Relaxed structures from a DFT study of these cases:
- the sublimation Hf2(NMe2)8(s) → Hf2(NMe2)8(g); molecular crystal, 2 formula units per primitive cell
- the sublimation 1/2 Hf2(NMe2)8(s) → HfC8H24N4(g); molecular crystal, 2 formula units per primitive cell
- gaseous Hf2(NMe2)8 in the saturated vapor over solid Hf2(NMe2)8; molecular crystal, 2 formula units per primitive cell
- gaseous HfC8H24N4 in the saturated vapor over solid Hf2(NMe2)8; molecular crystal, 2 formula units per primitive cell
- gaseous HfC8H24N4, the monomer of Hf2(NMe2)8; 2 formula units per primitive cell

They can include metastable forms, forms that only their symmetry keeps from distorting, and reference structures, such as a clean host or a free molecule. Many lattices were held, and may come from another functional.

The crystal (HfC8H24N4), relaxed in rev-vdW-DF2 with the lattice free:
{"group": "C2/c", "cell": {"a": 20.246, "b": 8.397, "c": 15.748, "beta": 112.09}, "sites": [["C", "8f", 0.0105, 0.4642, 0.8536], ["C", "8f", 0.0552, 0.1221, 0.1838], ["C", "8f", 0.0641, 0.2211, 0.9315], ["C", "8f", 0.1095, 0.1716, 0.5576], ["C", "8f", 0.145, 0.1053, 0.3353], ["C", "8f", 0.1459, 0.4261, 0.6246], ["C", "8f", 0.1962, 0.4487, 0.9064], ["C", "8f", 0.2408, 0.2628, 0.8285], ["H", "8f", 0.0002, 0.4786, 0.5831], ["H", "8f", 0.0166, 0.0557, 0.126], ["H", "8f", 0.0244, 0.2131, 0.2044], ["H", "8f", 0.0304, 0.2268, 0.973], ["H", "8f", 0.0388, 0.4958, 0.2037], ["H", "8f", 0.0518, 0.4485, 0.355], ["H", "8f", 0.074, 0.2228, 0.4906], ["H", "8f", 0.0746, 0.095, 0.9219], ["H", "8f", 0.0884, 0.0534, 0.5642], ["H", "8f", 0.0917, 0.1867, 0.1576], ["H", "8f", 0.1104, 0.4949, 0.5642], ["H", "8f", 0.116, 0.2762, 0.9717], ["H", "8f", 0.1178, 0.1931, 0.3639], ["H", "8f", 0.1503, 0.4944, 0.9201], ["H", "8f", 0.1564, 0.499, 0.1859], ["H", "8f", 0.1623, 0.1526, 0.5522], ["H", "8f", 0.176, 0.0242, 0.391], ["H", "8f", 0.183, 0.1732, 0.3134], ["H", "8f", 0.1972, 0.4104, 0.6151], ["H", "8f", 0.2201, 0.2826, 0.1055], ["H", "8f", 0.2205, 0.4492, 0.3835], ["H", "8f", 0.2286, 0.1651, 0.7781], ["H", "8f", 0.2322, 0.1413, 0.1952], ["H", "8f", 0.2366, 0.4087, 0.9731], ["Hf", "8f", 0.0847, 0.2238, 0.7434], ["N", "8f", 0.0288, 0.2981, 0.8417], ["N", "8f", 0.0941, 0.017, 0.2594], ["N", "8f", 0.1155, 0.274, 0.6342], ["N", "8f", 0.1765, 0.321, 0.8398]]}

A free molecule (16 C, 48 H, 2 Hf and 8 N atoms), relaxed in rev-vdW-DF2:
74
pbc="F F F"
H 1.301 -4.562 1.528
H -0.389 -4.275 1.011
H -0.029 -4.719 2.703
H 0.922 -3.078 4.208
H 2.335 -2.951 3.13
H 1.427 -1.486 3.588
H 0.075 1.946 3.336
H 1.16 0.648 2.798
H 0.223 0.461 4.311
H -3.009 0.099 2.526
H -2.369 1.68 3.065
H -2.273 0.263 4.146
H -2.693 -3.884 2.381
H -3.794 -2.478 2.5
H -2.117 -2.362 3.107
H -2.822 -2.575 -1.042
H -4.196 -2.655 0.087
H -3.057 -4.018 -0.021
H 2.019 4.268 0.362
H 2.853 2.691 0.25
H 2.096 3.199 1.789
H -0.37 3.333 1.917
H -1.348 2.731 0.564
H -0.488 4.293 0.419
H -1.126 1.436 -4.638
H 0.571 1.016 -4.253
H 0.143 2.684 -4.727
H -0.981 4.139 -3.153
H -1.539 3.497 -1.587
H -2.337 2.984 -3.097
H 3.782 2.7 -2.279
H 2.069 3.212 -2.26
H 2.769 2.515 -3.743
H 3.273 0.137 -3.842
H 3.016 -0.891 -2.406
H 4.327 0.312 -2.417
H 2.766 -1.358 1.31
H 2.512 0.402 1.1
H 3.404 -0.51 -0.132
H -2.754 1.148 -1.518
H -2.588 0.959 0.254
H -3.357 -0.325 -0.698
H 1.692 -2.135 -1.795
H 0.291 -2.589 -0.83
H 1.917 -2.845 -0.166
H -1.467 -1.895 -2.214
H -0.099 -0.855 -2.595
H -1.742 -0.283 -2.946
N 0.44 -2.714 2.17
N -0.902 0.244 2.514
N -2.304 -2.306 0.989
N 0.745 2.561 0.277
N -0.408 2.132 -2.748
N 2.371 1.109 -2.181
C 0.326 -4.121 1.835
C 1.314 -2.545 3.314
C 0.184 0.847 3.27
C -2.195 0.584 3.086
C -2.743 -2.777 2.3
C -3.121 -2.907 -0.04
C 1.983 3.206 0.685
C -0.413 3.257 0.813
C -0.196 1.8 -4.145
C -1.352 3.227 -2.636
C 2.762 2.441 -2.635
C 3.276 0.125 -2.728
C 2.553 -0.563 0.57
C -2.545 0.424 -0.708
N 1.279 -0.809 -0.126
N -1.222 -0.2 -0.878
C 1.308 -2.141 -0.758
C -1.142 -0.838 -2.205
Hf -0.556 -1.213 1.126
Hf 0.559 1.151 -1.187

A free molecule (8 C, 24 H, 1 Hf and 4 N atoms), relaxed in rev-vdW-DF2:
37
pbc="F F F"
H -0.1 -2.283 -2.999
H -0.677 -2.53 -1.326
H 0.912 -3.174 -1.826
H 2.8 -1.573 -2.165
H 1.827 -0.676 -3.363
H 2.494 0.171 -1.937
H 1.446 3.436 0.456
H 1.136 2.458 -1.002
H 2.778 2.512 -0.3
H 1.769 0.467 2.652
H 1.798 2.253 2.64
H 3.152 1.337 1.924
H -0.024 -3.324 1.719
H 0.591 -2.219 2.983
H 1.309 -2.197 1.348
H -2.571 -0.633 1.803
H -1.765 -1.3 3.254
H -2.34 -2.397 1.97
H -2.084 3.1 -0.535
H -1.533 2.333 0.981
H -3.184 2.024 0.374
H -3.439 0.599 -1.701
H -1.958 -0.067 -2.45
H -2.319 1.677 -2.578
N 0.836 -1.064 -1.52
N 1.363 1.328 0.774
N -0.596 -1.282 1.477
N -1.623 1.022 -0.676
C 0.218 -2.313 -1.936
C 2.038 -0.772 -2.277
C 1.697 2.479 -0.049
C 2.049 1.345 2.05
C 0.357 -2.297 1.901
C -1.872 -1.407 2.154
C -2.127 2.167 0.066
C -2.365 0.797 -1.902
Hf 0.007 0.004 0.014

A free molecule (8 C, 24 H, 1 Hf and 4 N atoms), relaxed in rev-vdW-DF2:
37
pbc="F F F"
H 1.588 -3.228 1.455
H -0.155 -2.948 1.189
H 0.563 -2.662 2.802
H 2.368 0.388 1.659
H 2.062 -0.634 3.091
H 3.084 -1.244 1.757
H 2.373 2.796 -1.27
H 0.593 2.9 -1.169
H 1.378 2.45 -2.711
H 2.371 -0.905 -1.437
H 3.428 0.533 -1.452
H 2.427 0.145 -2.881
H -1.973 1.587 2.941
H -0.791 2.862 2.537
H -0.227 1.212 2.934
H -2.172 1.796 -0.753
H -1.939 3.219 0.301
H -3.123 1.957 0.749
H -1.151 -2.65 -2.628
H -0.211 -1.164 -2.954
H -1.988 -1.155 -3.126
H -3.389 -1.246 -1.053
H -2.567 -1.279 0.531
H -2.55 -2.729 -0.511
N 0.995 -1.188 1.33
N 1.345 0.933 -1.22
N -1.081 1.402 1.017
N -1.259 -1.147 -1.127
C 0.735 -2.563 1.71
C 2.175 -0.649 1.987
C 1.424 2.328 -1.609
C 2.437 0.146 -1.771
C -1.014 1.781 2.415
C -2.121 2.124 0.301
C -1.146 -1.546 -2.516
C -2.491 -1.621 -0.517
Hf 0 0 0
